Relaxed structures from a DFT study of one Na atom on free-standing monolayer 1T-PtS2 with two S vacancies, one in each face and as close as they can be

They can include metastable forms and reference structures, such as a clean host or a free molecule. Learned potentials proposed many of the starting structures, and made any amorphous part.

A slab (NaPt16S30, net moment 1 μB), relaxed in r2SCAN+rVV10:
47
Lattice="14.0943 0 0 -7.0471 12.206 0 0 0 16" pbc="T T F"
S 0.867 2.484 6.128
S -0.881 5.582 6.145
S -2.655 8.656 6.145
S 0.899 8.659 6.143
S -4.464 11.718 6.128
S 7.951 2.546 6.246
S 11.46 2.523 6.19
S 4.421 2.555 6.217
S 2.664 5.591 6.176
S 6.178 5.616 6.246
S 9.694 5.599 6.219
S 4.458 8.696 6.196
S 7.913 8.667 6.191
S -0.875 11.721 6.176
S 2.711 11.722 6.196
Pt 2.587 1.496 7.347
Pt -0.765 1.413 7.379
Pt 0.881 4.548 7.374
Pt -2.616 4.556 7.429
Pt -0.876 7.634 7.379
Pt 2.665 7.647 7.402
Pt -4.412 7.665 7.429
Pt -2.669 10.698 7.374
Pt 0.906 10.693 7.401
Pt -6.207 10.84 7.381
Pt 6.157 1.528 7.464
Pt 9.739 1.528 7.475
Pt 4.399 4.571 7.464
Pt 7.941 4.587 7.481
Pt 6.191 7.674 7.475
Pt 4.454 10.711 7.472
S -0.836 3.538 8.643
S -2.624 6.625 8.649
S 0.88 6.613 8.631
S -4.403 9.716 8.643
S -0.882 9.665 8.631
S 2.632 9.659 8.65
S 4.337 0.495 8.655
S 7.944 0.501 8.687
S 11.583 0.503 8.658
S 2.595 3.511 8.655
S 6.166 3.562 8.725
S 9.724 3.567 8.714
S 4.405 6.632 8.687
S 7.949 6.641 8.714
S 6.225 9.783 8.659
Na 0.297 0.176 9.872

A slab (NaPt16S30, net moment 1 μB), relaxed in r2SCAN+rVV10:
47
Lattice="14.0943 0 0 -7.0471 12.206 0 0 0 16" pbc="T T F"
S 0.858 2.475 5.814
S -0.893 5.579 5.812
S 2.639 5.572 5.838
S -2.672 8.654 5.81
S 0.88 8.652 5.802
S -4.503 11.712 5.826
S -0.894 11.714 5.838
S 2.701 11.707 5.849
S 7.941 2.545 5.89
S 11.482 2.511 5.853
S 4.432 2.551 5.861
S 6.192 5.585 5.89
S 9.68 5.592 5.872
S 4.444 8.692 5.854
S 7.899 8.679 5.86
Pt -0.775 1.408 7.049
Pt 2.586 1.5 7.015
Pt -0.89 7.633 7.043
Pt -2.692 10.694 7.045
Pt 6.146 1.52 7.119
Pt 9.737 1.509 7.114
Pt -2.624 4.559 7.084
Pt 0.88 4.551 7.051
Pt 4.391 4.564 7.109
Pt 7.923 4.584 7.146
Pt 2.651 7.637 7.055
Pt 6.176 7.664 7.121
Pt 9.666 7.666 7.09
Pt 0.893 10.683 7.058
Pt 4.444 10.675 7.145
Pt 7.85 10.802 7.073
S 4.333 0.497 8.317
S 7.943 0.493 8.337
S 11.573 0.485 8.301
S 2.604 3.515 8.316
S -0.854 3.571 8.334
S -2.642 6.626 8.31
S 0.871 6.62 8.299
S 4.393 6.623 8.336
S 2.608 9.64 8.314
S -4.423 9.707 8.312
S -0.894 9.662 8.293
S 6.2 9.737 8.335
S 9.721 3.549 8.368
S 6.15 3.556 8.379
S 7.929 6.639 8.372
Na 11.528 2.475 10.198

A slab (NaPt16S30, net moment 1 μB), relaxed in r2SCAN+rVV10:
47
Lattice="14.0943 0 0 -7.0471 12.206 0 0 0 16" pbc="T T F"
Na 6.744 12.044 6.125
S 0.809 2.429 7.345
S -0.914 5.572 7.288
S 2.63 5.581 7.315
S -2.689 8.647 7.288
S 0.868 8.651 7.277
S 4.439 8.703 7.347
S -4.549 11.711 7.345
S -0.91 11.712 7.315
S 2.698 11.718 7.347
S 7.917 2.549 7.371
S 11.437 2.497 7.358
S 4.403 2.555 7.353
S 6.154 5.601 7.371
S 9.658 5.589 7.352
S 7.871 8.677 7.359
Pt 2.581 1.502 8.532
Pt 0.844 4.54 8.527
Pt -0.906 7.626 8.521
Pt 2.635 7.643 8.539
Pt -2.704 10.686 8.528
Pt 0.878 10.686 8.539
Pt 13.242 1.373 8.624
Pt 6.129 1.52 8.601
Pt 9.704 1.516 8.628
Pt 11.446 4.548 8.572
Pt 4.37 4.567 8.601
Pt 7.911 4.58 8.622
Pt 6.154 7.666 8.628
Pt 9.651 7.658 8.573
Pt 7.8 10.801 8.624
Pt 4.448 10.718 8.655
S 4.325 0.492 9.807
S 7.91 0.493 9.826
S -0.879 3.546 9.811
S 2.577 3.518 9.807
S -2.66 6.614 9.783
S 0.856 6.596 9.756
S 4.371 6.623 9.825
S -4.425 9.69 9.812
S -0.917 9.668 9.756
S 2.614 9.659 9.784
S 11.498 0.495 9.875
S 6.135 3.555 9.859
S 9.69 3.558 9.857
S 7.915 6.631 9.857
S 6.167 9.73 9.874
